Relaxed structures from a DFT study of these cases:
- methoxo(methyl)bis(methylcyclopentadienyl)hafnium adsorbed on β-Si3N4(0001) with 6.0 OH and 6.0 NH per nm²
- the reaction O-H* + Hf(MeCp)2Me(OMe) → O-Hf(MeCp)2Me* + MeOH (Hf(MeCp)2Me(OMe) = methoxo(methyl)bis(methylcyclopentadienyl)hafnium) on β-Si3N4(0001) with 6.0 OH and 6.0 NH per nm²
- the reaction O-H* + Hf(MeCp)2Me(OMe) → O-Hf(MeCp)2(OMe)* + CH4 (Hf(MeCp)2Me(OMe) = methoxo(methyl)bis(methylcyclopentadienyl)hafnium) on β-Si3N4(0001) with 6.0 OH and 6.0 NH per nm²

They can include metastable forms and reference structures, such as a clean host or a free molecule. Learned potentials proposed many of the starting structures, and made any amorphous part.

A slab (C14H56HfN60O10Si45), relaxed in r2SCAN+rVV10 with the first 60 atoms held:
186
Lattice="13.1581 0 0 -6.5791 11.3953 0 0 0 30" pbc="T T F"
H 10.907 0.976 6
H 6.859 1.361 6
H 1.971 1.461 6
H 4.328 4.775 6
H 0.28 5.159 6
H 8.55 5.26 6
H -2.251 8.573 6
H 6.859 8.958 6
H 1.971 9.058 6
H 4.546 1.866 6.36
H -0.657 2.727 6.36
H 9.268 3.005 6.359
H -2.033 5.664 6.36
H 5.922 6.525 6.36
H 2.69 6.803 6.359
H 4.546 9.463 6.36
H -0.657 10.323 6.36
H -3.89 10.602 6.359
N 8.772 0 7.197
Si 10.487 0.212 7.197
Si 7.731 1.378 7.197
Si 1.52 2.207 7.197
N -0.203 2.392 7.197
N 4.609 2.426 7.197
N 8.752 2.779 7.197
N 2.193 3.798 7.197
Si 3.908 4.011 7.197
Si 1.152 5.177 7.197
Si 8.099 6.006 7.197
N -1.97 6.225 7.197
N 6.376 6.19 7.197
N 2.173 6.577 7.197
N -4.386 7.597 7.197
Si -2.672 7.809 7.197
Si 7.731 8.975 7.197
Si 1.52 9.804 7.197
N -0.203 9.989 7.197
N 4.609 10.023 7.197
N -4.406 10.375 7.197
N 4.386 0 8.649
N 10.985 1.02 8.649
N 1.97 1.372 8.649
N 6.782 1.406 8.649
Si 5.059 1.591 8.649
Si -1.152 2.42 8.649
Si 9.251 3.586 8.649
N -2.193 3.798 8.649
N 4.406 4.818 8.649
N 0.203 5.205 8.649
N 8.549 5.171 8.649
Si -1.52 5.39 8.649
Si 5.427 6.218 8.649
Si 2.672 7.384 8.649
N 4.386 7.597 8.649
N -2.173 8.617 8.649
N 1.97 8.969 8.649
N 6.782 9.003 8.649
Si 5.059 9.188 8.649
Si -1.152 10.017 8.649
Si -3.908 11.183 8.649
N 8.773 0.005 10.116
Si 10.493 0.2 10.098
Si 7.738 1.391 10.101
Si 1.506 2.208 10.099
N -0.219 2.401 10.098
N 4.613 2.404 10.103
N 8.766 2.791 10.099
N 2.193 3.798 10.123
Si 3.915 3.992 10.099
Si 1.162 5.19 10.095
Si 8.081 6.006 10.097
N -1.968 6.211 10.101
N 6.356 6.192 10.101
N 2.185 6.591 10.1
N 8.767 7.595 10.118
Si -2.672 7.8 10.101
Si 7.738 8.987 10.096
Si 1.511 9.809 10.096
N -0.217 9.988 10.102
N 4.616 10.008 10.098
N -4.395 10.386 10.098
N 11.002 0.998 11.546
N 1.943 1.371 11.549
N 0.217 5.225 11.542
N 8.518 5.169 11.548
N 1.988 8.993 11.538
N 6.795 9.023 11.545
N 6.8 1.428 11.554
Si 5.08 1.577 11.568
Si -1.163 2.41 11.56
Si 9.244 3.6 11.563
N 4.415 4.788 11.552
Si -1.503 5.391 11.564
Si 5.408 6.2 11.562
Si 2.664 7.409 11.564
N -2.186 8.598 11.556
Si 5.074 9.184 11.561
Si -1.154 9.99 11.572
Si -3.909 11.196 11.561
N -2.194 3.803 11.666
N 4.386 7.595 11.665
N -2.191 11.385 11.661
N -0.131 9.96 12.933
Si 10.478 0.227 13.014
Si 7.724 1.351 13.027
Si 1.537 2.212 13.015
N -0.167 2.423 12.967
N 4.566 2.439 12.971
N 8.759 2.733 12.97
Si 3.891 4.015 13.02
Si 1.156 5.154 13.001
Si 8.101 6.01 13.007
N -2.014 6.245 12.984
N 6.399 6.21 12.973
N 2.164 6.535 12.96
Si -2.692 7.832 13.025
Si 7.727 8.951 13.008
Si 1.552 9.819 13.008
N 4.577 10.044 12.972
N -4.402 10.326 12.969
N 8.785 0.008 13.136
N 2.193 3.794 13.15
N 8.759 7.584 13.137
H 4.119 1.815 13.642
H 9.536 2.629 13.623
H -0.464 3.152 13.617
H -2.521 5.618 13.61
H 6.099 6.935 13.625
H 4.093 9.427 13.625
H -3.617 10.215 13.614
H 2.903 6.496 13.66
H -0.621 10.13 13.805
H 1.879 0.42 14.211
H 11.857 1.42 14.218
H 8.449 4.217 14.204
H 5.262 5.2 14.238
H -0.608 5.703 14.155
H 6.002 9.549 14.206
O 10.945 1.096 14.317
O 2.046 1.372 14.32
H 6.039 1.983 14.266
O 4.35 4.878 14.328
O 0.147 5.1 14.286
O 8.615 5.171 14.318
O -2.235 8.749 14.284
O 6.739 8.921 14.311
O 2.124 9.047 14.332
O 6.779 1.362 14.352
H 1.814 8.14 14.445
H -2.437 8.391 15.212
H -0.215 7.63 15.266
H 10.619 4.39 15.655
H 8.424 7.255 16.092
H 0.473 10.629 16.132
H -0.962 3.809 16.215
H -1.234 10.189 16.176
C 0.115 7.643 16.295
H -4.484 9 16.251
C -2.016 3.897 16.478
H 10.732 2.887 16.562
O -2.814 7.846 16.61
H 0.737 5.539 16.653
C -4.222 8.026 16.674
C -0.304 10.171 16.749
C 0.595 6.537 17.038
C 0.084 8.783 17.135
H 8.88 5.428 17.55
H -0.438 10.8 17.628
H -4.583 7.996 17.706
C -2.209 4.647 17.757
Hf -1.606 7.087 18.031
C 9.762 5.314 18.162
C 0.863 6.991 18.352
C 0.543 8.367 18.409
C -1.304 4.716 18.845
H -0.309 4.297 18.853
H 1.241 6.393 19.167
H -1.908 9.643 19.217
H 0.626 9.003 19.276
C -3.216 5.8 19.473
C -2.186 8.639 19.551
H -3.271 8.635 19.699
C -1.912 5.44 19.894
H 9.226 6.362 20.05
H -1.736 8.49 20.538
H -1.465 5.68 20.847

A slab (C14H56HfN60O10Si45), relaxed in r2SCAN+rVV10 with the first 60 atoms held:
186
Lattice="13.1581 0 0 -6.5791 11.3953 0 0 0 30" pbc="T T F"
H 10.907 0.976 6
H 6.859 1.361 6
H 1.971 1.461 6
H 4.328 4.775 6
H 0.28 5.159 6
H 8.55 5.26 6
H -2.251 8.573 6
H 6.859 8.958 6
H 1.971 9.058 6
H 4.546 1.866 6.36
H -0.657 2.727 6.36
H 9.268 3.005 6.359
H -2.033 5.664 6.36
H 5.922 6.525 6.36
H 2.69 6.803 6.359
H 4.546 9.463 6.36
H -0.657 10.323 6.36
H -3.89 10.602 6.359
N 8.772 0 7.197
Si 10.487 0.212 7.197
Si 7.731 1.378 7.197
Si 1.52 2.207 7.197
N -0.203 2.392 7.197
N 4.609 2.426 7.197
N 8.752 2.779 7.197
N 2.193 3.798 7.197
Si 3.908 4.011 7.197
Si 1.152 5.177 7.197
Si 8.099 6.006 7.197
N -1.97 6.225 7.197
N 6.376 6.19 7.197
N 2.173 6.577 7.197
N -4.386 7.597 7.197
Si -2.672 7.809 7.197
Si 7.731 8.975 7.197
Si 1.52 9.804 7.197
N -0.203 9.989 7.197
N 4.609 10.023 7.197
N -4.406 10.375 7.197
N 4.386 0 8.649
N 10.985 1.02 8.649
N 1.97 1.372 8.649
N 6.782 1.406 8.649
Si 5.059 1.591 8.649
Si -1.152 2.42 8.649
Si 9.251 3.586 8.649
N -2.193 3.798 8.649
N 4.406 4.818 8.649
N 0.203 5.205 8.649
N 8.549 5.171 8.649
Si -1.52 5.39 8.649
Si 5.427 6.218 8.649
Si 2.672 7.384 8.649
N 4.386 7.597 8.649
N -2.173 8.617 8.649
N 1.97 8.969 8.649
N 6.782 9.003 8.649
Si 5.059 9.188 8.649
Si -1.152 10.017 8.649
Si -3.908 11.183 8.649
N 8.772 0 10.123
Si 10.492 0.198 10.098
Si 7.739 1.39 10.098
Si 1.511 2.211 10.101
N -0.217 2.394 10.102
N 4.616 2.412 10.098
N 8.77 2.787 10.097
N 2.193 3.803 10.117
Si 3.913 3.997 10.095
Si 1.161 5.191 10.096
Si 8.084 6.006 10.099
N -1.968 6.206 10.097
N 6.358 6.192 10.099
N 2.183 6.593 10.101
N -4.384 7.594 10.12
Si -2.665 7.797 10.102
Si 7.739 8.983 10.096
Si 1.499 9.806 10.1
N -0.226 9.995 10.106
N 4.611 10.004 10.099
N -4.399 10.389 10.1
N 4.412 4.797 11.544
N 0.217 5.232 11.546
N 8.518 5.165 11.548
N 6.791 8.986 11.537
N 11.003 0.987 11.552
N 1.959 1.392 11.555
N 6.801 1.434 11.552
Si 5.077 1.588 11.561
Si -1.155 2.397 11.568
Si 9.253 3.601 11.557
Si -1.505 5.383 11.557
Si 5.411 6.206 11.56
Si 2.658 7.409 11.564
N -2.164 8.587 11.558
N 1.933 8.977 11.556
Si 5.079 9.177 11.558
Si -1.177 10.006 11.572
Si -3.924 11.2 11.57
N 4.38 0.007 11.655
N -2.184 3.791 11.658
N 4.378 7.595 11.662
N -4.435 10.308 12.923
Si 10.467 0.214 13.014
Si 7.738 1.365 13.015
Si 1.549 2.212 13.026
N -0.163 2.412 12.992
N 4.571 2.451 12.968
N 8.78 2.726 12.961
Si 3.885 4.024 13.005
Si 1.147 5.169 13.009
Si 8.107 6.001 13.018
N -2.033 6.228 12.957
N 6.401 6.208 12.973
N 2.174 6.543 12.975
Si -2.701 7.816 13.025
Si 7.728 8.945 13.007
Si 1.519 9.818 13.023
N -0.181 10.024 12.98
N 4.564 10.031 12.969
N 2.185 3.813 13.136
N 8.76 7.578 13.154
N 2.191 11.394 13.15
H 4.084 1.822 13.61
H 9.553 2.63 13.619
H -0.457 3.161 13.619
H -2.5 5.605 13.614
H 2.951 6.439 13.627
H 6.11 6.939 13.623
H 4.079 9.407 13.615
H -0.511 10.704 13.667
H -4.025 10.636 13.79
O 2.168 1.342 14.239
H 11.845 1.424 14.186
H 6.016 1.966 14.214
H 8.446 4.206 14.22
H 5.255 5.217 14.221
H -0.587 5.755 14.204
H 1.864 8.032 14.231
H 5.992 9.542 14.174
O 10.939 1.088 14.312
O 6.778 1.373 14.33
O 4.342 4.893 14.314
O 0.155 5.133 14.309
O 8.618 5.158 14.32
O 6.728 8.918 14.303
H -1.322 8.969 14.291
O 2.045 8.983 14.325
O -2.211 8.591 14.367
H 1.94 1.348 15.207
H 4.449 0.687 15.376
H 0.058 0.094 15.624
H -2.566 10.424 15.803
H 1.938 3.787 15.947
H 4.529 3.049 16.084
C -2.137 11.352 16.189
H -4.041 8.71 16.388
H -1.091 11.154 16.441
H -0.415 1.56 16.513
C 0.188 0.646 16.562
O 1.543 0.962 16.751
H 7.522 9.363 16.752
C 1.919 3.97 17.021
C 4.271 2.901 17.122
H 1.987 5.052 17.161
C -4.756 8.896 17.191
H 12.957 0.024 17.372
H 0.952 3.646 17.408
H 8.091 7.922 17.58
C 3.05 3.285 17.709
Hf 3.173 0.733 17.868
H 6.102 1.948 17.968
C 5.105 2.334 18.123
H -1.99 9.291 18.052
C -4.153 9.724 18.277
C -2.774 9.8 18.59
C 3.107 2.904 19.077
C -4.832 10.55 19.208
H -5.9 10.715 19.242
C 4.395 2.361 19.336
C -2.604 10.657 19.7
H 2.325 3.061 19.805
C -3.884 11.127 20.084
H -1.664 10.906 20.169
H 4.749 2.006 20.291
H 2.48 0.406 20.898

A slab (C14H56HfN60O10Si45), relaxed in r2SCAN+rVV10 with the first 60 atoms held:
186
Lattice="13.1581 0 0 -6.5791 11.3953 0 0 0 30" pbc="T T F"
H 10.907 0.976 6
H 6.859 1.361 6
H 1.971 1.461 6
H 4.328 4.775 6
H 0.28 5.159 6
H 8.55 5.26 6
H -2.251 8.573 6
H 6.859 8.958 6
H 1.971 9.058 6
H 4.546 1.866 6.36
H -0.657 2.727 6.36
H 9.268 3.005 6.359
H -2.033 5.664 6.36
H 5.922 6.525 6.36
H 2.69 6.803 6.359
H 4.546 9.463 6.36
H -0.657 10.323 6.36
H -3.89 10.602 6.359
N 8.772 0 7.197
Si 10.487 0.212 7.197
Si 7.731 1.378 7.197
Si 1.52 2.207 7.197
N -0.203 2.392 7.197
N 4.609 2.426 7.197
N 8.752 2.779 7.197
N 2.193 3.798 7.197
Si 3.908 4.011 7.197
Si 1.152 5.177 7.197
Si 8.099 6.006 7.197
N -1.97 6.225 7.197
N 6.376 6.19 7.197
N 2.173 6.577 7.197
N -4.386 7.597 7.197
Si -2.672 7.809 7.197
Si 7.731 8.975 7.197
Si 1.52 9.804 7.197
N -0.203 9.989 7.197
N 4.609 10.023 7.197
N -4.406 10.375 7.197
N 4.386 0 8.649
N 10.985 1.02 8.649
N 1.97 1.372 8.649
N 6.782 1.406 8.649
Si 5.059 1.591 8.649
Si -1.152 2.42 8.649
Si 9.251 3.586 8.649
N -2.193 3.798 8.649
N 4.406 4.818 8.649
N 0.203 5.205 8.649
N 8.549 5.171 8.649
Si -1.52 5.39 8.649
Si 5.427 6.218 8.649
Si 2.672 7.384 8.649
N 4.386 7.597 8.649
N -2.173 8.617 8.649
N 1.97 8.969 8.649
N 6.782 9.003 8.649
Si 5.059 9.188 8.649
Si -1.152 10.017 8.649
Si -3.908 11.183 8.649
N 8.773 0.004 10.113
Si 10.493 0.2 10.096
Si 7.741 1.393 10.096
Si 1.506 2.209 10.097
N -0.219 2.395 10.099
N 4.612 2.407 10.099
N 8.766 2.794 10.102
N 2.195 3.797 10.114
Si 3.914 3.996 10.098
Si 1.16 5.185 10.097
Si 8.081 6.008 10.098
N -1.964 6.207 10.103
N 6.356 6.2 10.1
N 2.178 6.592 10.102
N -4.387 7.596 10.123
Si -2.665 7.794 10.097
Si 7.738 8.986 10.099
Si 1.509 9.81 10.099
N -0.219 9.993 10.102
N 4.612 10.006 10.099
N -4.391 10.385 10.098
N 10.997 0.997 11.546
N 1.947 1.369 11.544
N 6.798 1.43 11.545
N 4.421 4.792 11.547
N 0.218 5.194 11.544
N -2.168 8.595 11.546
N 6.794 9.024 11.549
Si 5.077 1.587 11.562
Si -1.162 2.407 11.562
Si 9.245 3.61 11.565
N 8.517 5.176 11.551
Si -1.497 5.388 11.572
Si 5.405 6.209 11.562
Si 2.648 7.404 11.572
N 1.952 8.987 11.554
Si 5.071 9.182 11.562
Si -1.16 9.997 11.567
Si -3.91 11.196 11.561
N -2.193 3.799 11.67
N 4.373 7.598 11.664
N -2.188 11.391 11.668
N 2.128 6.531 12.948
Si 10.468 0.224 13.008
Si 7.731 1.365 13.008
Si 1.542 2.209 13.01
N -0.165 2.402 12.97
N 4.573 2.444 12.969
N 8.753 2.744 12.974
Si 3.893 4.025 13.014
Si 1.151 5.143 13.008
Si 8.108 6.018 13.016
N 6.405 6.229 12.964
N -1.998 6.261 12.964
Si -2.693 7.818 13.011
Si 7.726 8.958 13.016
Si 1.545 9.815 13.024
N -0.165 10.005 12.989
N 4.565 10.043 12.969
N -4.404 10.332 12.968
N 8.771 0.012 13.116
N 2.201 3.784 13.123
N 8.767 7.599 13.154
H 4.098 1.825 13.626
H 9.527 2.641 13.631
H -0.456 3.127 13.627
H 6.096 6.938 13.629
H 4.114 9.421 13.64
H -3.629 10.228 13.624
H -0.455 10.751 13.624
H -2.341 5.659 13.709
H 2.741 6.663 13.745
H 1.875 0.432 14.242
H 11.841 1.413 14.216
H 6.012 1.949 14.223
H 8.434 4.225 14.215
H 5.273 5.197 14.235
H -1.334 9.055 14.171
H 6.021 9.569 14.239
O 10.929 1.088 14.316
O 6.747 1.318 14.312
O 2.06 1.383 14.322
O 4.363 4.868 14.328
O 0.228 4.977 14.34
O 8.594 5.178 14.324
O -2.243 8.726 14.296
O 6.747 8.93 14.324
O 2.134 9.044 14.332
H -0.413 5.647 14.606
H -2.199 3.873 14.839
H 1.569 8.45 14.853
H 1.055 6.857 15.782
H -0.286 8.048 15.775
C -2.122 3.902 15.934
H -1.377 3.153 16.229
H 10.062 3.6 16.335
H 2.761 5.402 16.294
O -1.78 5.183 16.363
C 0.412 7.486 16.404
H 8.872 6.072 16.583
H -2.745 8.407 16.616
H 0.806 3.617 16.765
H 1.038 8.201 16.945
C 2.791 5.68 17.348
H 2.95 6.756 17.423
C -2.538 8.022 17.604
C 0.726 4.166 17.694
C 8.781 6.201 17.661
H 3.666 5.186 17.779
Hf -0.83 6.166 17.769
H 7.854 6.747 17.857
C 1.562 5.239 18.067
H 8.685 5.214 18.118
C -3.212 6.946 18.22
H -0.843 9.298 18.293
C -1.524 8.483 18.485
H -1.006 3.204 18.725
C -0.227 3.953 18.721
C 1.098 5.716 19.322
C -2.573 6.707 19.462
C -1.551 7.68 19.639
C 0.015 4.904 19.737
H 1.53 6.535 19.88
H -2.862 5.948 20.175
H -0.897 7.768 20.494
H -0.538 5.006 20.657

A slab (C14H56HfN60O10Si45), relaxed in r2SCAN+rVV10 with the first 60 atoms held:
186
Lattice="13.1581 0 0 -6.5791 11.3953 0 0 0 30" pbc="T T F"
H 10.907 0.976 6
H 6.859 1.361 6
H 1.971 1.461 6
H 4.328 4.775 6
H 0.28 5.159 6
H 8.55 5.26 6
H -2.251 8.573 6
H 6.859 8.958 6
H 1.971 9.058 6
H 4.546 1.866 6.36
H -0.657 2.727 6.36
H 9.268 3.005 6.359
H -2.033 5.664 6.36
H 5.922 6.525 6.36
H 2.69 6.803 6.359
H 4.546 9.463 6.36
H -0.657 10.323 6.36
H -3.89 10.602 6.359
N 8.772 0 7.197
Si 10.487 0.212 7.197
Si 7.731 1.378 7.197
Si 1.52 2.207 7.197
N -0.203 2.392 7.197
N 4.609 2.426 7.197
N 8.752 2.779 7.197
N 2.193 3.798 7.197
Si 3.908 4.011 7.197
Si 1.152 5.177 7.197
Si 8.099 6.006 7.197
N -1.97 6.225 7.197
N 6.376 6.19 7.197
N 2.173 6.577 7.197
N -4.386 7.597 7.197
Si -2.672 7.809 7.197
Si 7.731 8.975 7.197
Si 1.52 9.804 7.197
N -0.203 9.989 7.197
N 4.609 10.023 7.197
N -4.406 10.375 7.197
N 4.386 0 8.649
N 10.985 1.02 8.649
N 1.97 1.372 8.649
N 6.782 1.406 8.649
Si 5.059 1.591 8.649
Si -1.152 2.42 8.649
Si 9.251 3.586 8.649
N -2.193 3.798 8.649
N 4.406 4.818 8.649
N 0.203 5.205 8.649
N 8.549 5.171 8.649
Si -1.52 5.39 8.649
Si 5.427 6.218 8.649
Si 2.672 7.384 8.649
N 4.386 7.597 8.649
N -2.173 8.617 8.649
N 1.97 8.969 8.649
N 6.782 9.003 8.649
Si 5.059 9.188 8.649
Si -1.152 10.017 8.649
Si -3.908 11.183 8.649
Si 10.493 0.199 10.099
Si 7.739 1.387 10.096
Si 1.502 2.209 10.1
N -0.223 2.4 10.101
N 4.614 2.408 10.103
N 8.758 2.794 10.102
N 2.192 3.797 10.122
Si 3.913 3.995 10.095
Si 1.159 5.188 10.099
Si 8.088 6.011 10.099
N -1.968 6.207 10.099
N 6.361 6.197 10.101
N 2.188 6.586 10.098
N -4.385 7.601 10.114
Si -2.665 7.797 10.096
Si 7.741 8.99 10.097
Si 1.506 9.806 10.096
N -0.22 9.992 10.099
N 4.613 10.004 10.1
N -4.393 10.391 10.103
N 2.196 11.394 10.114
N 10.998 0.993 11.549
N 6.797 1.397 11.541
N 4.41 4.8 11.54
N 0.215 5.225 11.549
N -2.161 8.592 11.547
N 1.947 8.966 11.544
N 6.798 9.027 11.547
N 1.939 1.378 11.554
Si 5.082 1.59 11.572
Si -1.172 2.409 11.564
Si 9.227 3.604 11.573
N 8.53 5.188 11.555
Si -1.508 5.381 11.561
Si 5.418 6.202 11.563
Si 2.668 7.398 11.561
Si 5.077 9.186 11.563
Si -1.162 10.003 11.562
Si -3.912 11.207 11.566
N 4.387 0.001 11.671
N 10.953 3.798 11.665
N 4.39 7.595 11.668
Si 10.468 0.228 13.017
Si 7.728 1.347 13.006
Si 1.532 2.219 13.021
N -0.172 2.427 12.967
N 4.581 2.468 12.96
N 8.706 2.734 12.95
Si 3.886 4.025 13.004
Si 1.145 5.16 13.016
Si 8.121 6.016 13.024
N -2.016 6.24 12.968
N 6.412 6.211 12.985
N 2.173 6.534 12.968
Si -2.69 7.817 13.008
Si 7.732 8.962 13.009
Si 1.54 9.806 13.009
N -0.166 9.998 12.97
N 4.573 10.043 12.972
N -4.405 10.339 12.975
N -4.387 7.607 13.12
N 2.198 11.382 13.121
N 2.189 3.802 13.157
H -0.483 3.134 13.632
H -2.464 5.618 13.64
H 2.948 6.429 13.623
H 6.124 6.959 13.617
H 4.097 9.423 13.627
H -3.631 10.238 13.632
H -0.457 10.725 13.625
H 4.256 1.869 13.717
H 9.33 2.85 13.742
H 5.247 5.274 14.147
H 1.858 0.434 14.232
H -0.558 5.77 14.245
H 1.876 8.029 14.24
H -1.311 9.003 14.207
H 6.012 9.547 14.22
O 10.929 1.074 14.334
O 6.794 1.181 14.326
O 2.018 1.387 14.337
H 11.84 1.396 14.251
O 4.339 4.941 14.28
O 0.168 5.129 14.324
O 8.693 5.245 14.342
O -2.221 8.675 14.317
O 6.747 8.917 14.314
O 2.06 8.98 14.321
H 6.18 1.862 14.622
H 8.13 4.617 14.819
H -2.223 11.365 14.795
H 6.303 3.944 15.486
C -2.03 11.371 15.876
H 3.031 3.672 16.046
H 7.715 3.019 16.078
H -1.166 10.719 16.06
O 4.772 1.275 16.314
H 1.225 11.187 16.332
C 6.867 3.643 16.377
H -2.906 10.929 16.364
H 8.883 1.165 16.532
H 7.25 4.55 16.856
H 4.795 5.491 16.912
C 8.353 0.377 17.068
H 1.976 1.426 17.08
C 3.38 3.786 17.06
C 4.321 4.734 17.516
H 2.531 11.119 17.511
Hf 5.433 2.473 17.707
C 7.461 0.922 18.134
C 2.019 1.841 18.087
C 3.005 2.962 18.148
H 1.016 2.193 18.344
H -0.69 10.761 18.324
C 6.314 0.296 18.671
H 8.453 2.832 18.696
H 2.271 1.04 18.786
C 7.659 2.121 18.87
C 4.538 4.507 18.895
C 3.724 3.414 19.283
H 5.205 5.064 19.534
C 5.805 1.094 19.722
C 6.654 2.222 19.856
H 4.947 0.863 20.334
H 3.654 2.998 20.277
H 6.544 3.019 20.574

A slab (C14H56HfN60O10Si45), relaxed in r2SCAN+rVV10 with the first 60 atoms held:
186
Lattice="13.1581 0 0 -6.5791 11.3953 0 0 0 30" pbc="T T F"
H 10.907 0.976 6
H 6.859 1.361 6
H 1.971 1.461 6
H 4.328 4.775 6
H 0.28 5.159 6
H 8.55 5.26 6
H -2.251 8.573 6
H 6.859 8.958 6
H 1.971 9.058 6
H 4.546 1.866 6.36
H -0.657 2.727 6.36
H 9.268 3.005 6.359
H -2.033 5.664 6.36
H 5.922 6.525 6.36
H 2.69 6.803 6.359
H 4.546 9.463 6.36
H -0.657 10.323 6.36
H -3.89 10.602 6.359
N 8.772 0 7.197
Si 10.487 0.212 7.197
Si 7.731 1.378 7.197
Si 1.52 2.207 7.197
N -0.203 2.392 7.197
N 4.609 2.426 7.197
N 8.752 2.779 7.197
N 2.193 3.798 7.197
Si 3.908 4.011 7.197
Si 1.152 5.177 7.197
Si 8.099 6.006 7.197
N -1.97 6.225 7.197
N 6.376 6.19 7.197
N 2.173 6.577 7.197
N -4.386 7.597 7.197
Si -2.672 7.809 7.197
Si 7.731 8.975 7.197
Si 1.52 9.804 7.197
N -0.203 9.989 7.197
N 4.609 10.023 7.197
N -4.406 10.375 7.197
N 4.386 0 8.649
N 10.985 1.02 8.649
N 1.97 1.372 8.649
N 6.782 1.406 8.649
Si 5.059 1.591 8.649
Si -1.152 2.42 8.649
Si 9.251 3.586 8.649
N -2.193 3.798 8.649
N 4.406 4.818 8.649
N 0.203 5.205 8.649
N 8.549 5.171 8.649
Si -1.52 5.39 8.649
Si 5.427 6.218 8.649
Si 2.672 7.384 8.649
N 4.386 7.597 8.649
N -2.173 8.617 8.649
N 1.97 8.969 8.649
N 6.782 9.003 8.649
Si 5.059 9.188 8.649
Si -1.152 10.017 8.649
Si -3.908 11.183 8.649
N 8.773 0.005 10.116
Si 10.493 0.2 10.098
Si 7.738 1.391 10.101
Si 1.506 2.208 10.098
N -0.22 2.401 10.098
N 4.613 2.404 10.103
N 8.766 2.791 10.099
N 2.193 3.798 10.122
Si 3.915 3.993 10.099
Si 1.162 5.19 10.095
Si 8.081 6.006 10.097
N -1.968 6.211 10.101
N 6.356 6.193 10.101
N 2.186 6.591 10.1
N 8.767 7.595 10.118
Si -2.672 7.8 10.101
Si 7.738 8.987 10.096
Si 1.511 9.809 10.096
N -0.217 9.988 10.102
N 4.616 10.008 10.098
N -4.395 10.386 10.098
N 11.001 0.998 11.547
N 1.942 1.371 11.549
N 0.217 5.226 11.543
N 8.518 5.169 11.548
N 1.987 8.993 11.538
N 6.795 9.024 11.546
N 6.8 1.429 11.554
Si 5.08 1.577 11.568
Si -1.163 2.41 11.56
Si 9.243 3.599 11.563
N 4.415 4.788 11.551
Si -1.503 5.392 11.564
Si 5.408 6.2 11.562
Si 2.664 7.409 11.564
N -2.186 8.598 11.556
Si 5.074 9.184 11.561
Si -1.154 9.99 11.572
Si -3.909 11.196 11.561
N -2.194 3.803 11.666
N 4.386 7.594 11.664
N -2.191 11.386 11.661
N -0.132 9.961 12.933
Si 10.477 0.227 13.014
Si 7.724 1.351 13.028
Si 1.537 2.213 13.015
N -0.166 2.424 12.968
N 4.566 2.438 12.971
N 8.759 2.733 12.97
Si 3.892 4.015 13.019
Si 1.156 5.155 13.002
Si 8.102 6.01 13.008
N -2.014 6.245 12.984
N 6.4 6.211 12.973
N 2.165 6.535 12.961
Si -2.692 7.832 13.025
Si 7.727 8.952 13.008
Si 1.551 9.819 13.008
N 4.575 10.043 12.972
N -4.401 10.326 12.97
N 8.784 0.008 13.137
N 2.193 3.795 13.15
N 8.76 7.585 13.137
H 4.118 1.814 13.641
H 9.536 2.629 13.624
H -0.464 3.152 13.618
H -2.522 5.619 13.609
H 6.1 6.936 13.624
H 4.092 9.426 13.625
H -3.616 10.215 13.614
H 2.908 6.49 13.657
H -0.622 10.128 13.805
H 1.879 0.42 14.211
H 11.857 1.42 14.217
H 8.449 4.218 14.205
H 5.263 5.2 14.236
H -0.608 5.704 14.155
H 6.001 9.549 14.204
O 10.945 1.096 14.317
O 2.046 1.373 14.32
H 6.039 1.983 14.266
O 4.351 4.878 14.327
O 0.148 5.101 14.287
O 8.616 5.172 14.318
O -2.233 8.75 14.283
O 6.739 8.922 14.31
O 2.121 9.043 14.331
O 6.779 1.362 14.352
H 1.823 8.131 14.428
H -2.435 8.391 15.211
H -0.21 7.625 15.273
H -2.514 4.383 15.638
H 8.417 7.278 16.082
H 0.478 10.62 16.145
H -0.95 3.794 16.226
H -4.472 9.02 16.248
H -1.23 10.183 16.182
C 0.113 7.636 16.304
H 10.732 2.88 16.548
C -2.008 3.889 16.471
O -2.817 7.847 16.608
H 0.727 5.53 16.663
C -4.223 8.041 16.668
C -0.303 10.163 16.759
C 0.587 6.527 17.048
C 0.081 8.775 17.146
H 8.874 5.422 17.506
H -0.441 10.792 17.638
C -2.219 4.64 17.745
H -4.587 8.012 17.699
Hf -1.617 7.08 18.031
C 9.746 5.308 18.132
C 0.849 6.979 18.364
C 0.533 8.356 18.421
C -1.331 4.71 18.847
H -0.336 4.29 18.87
H 1.221 6.379 19.18
H -1.918 9.634 19.227
H 0.613 8.991 19.29
C -3.252 5.794 19.445
C -2.197 8.628 19.556
H -3.283 8.625 19.702
C -1.954 5.434 19.887
H 9.182 6.357 20.011
H -1.75 8.475 20.544
H -1.522 5.675 20.846
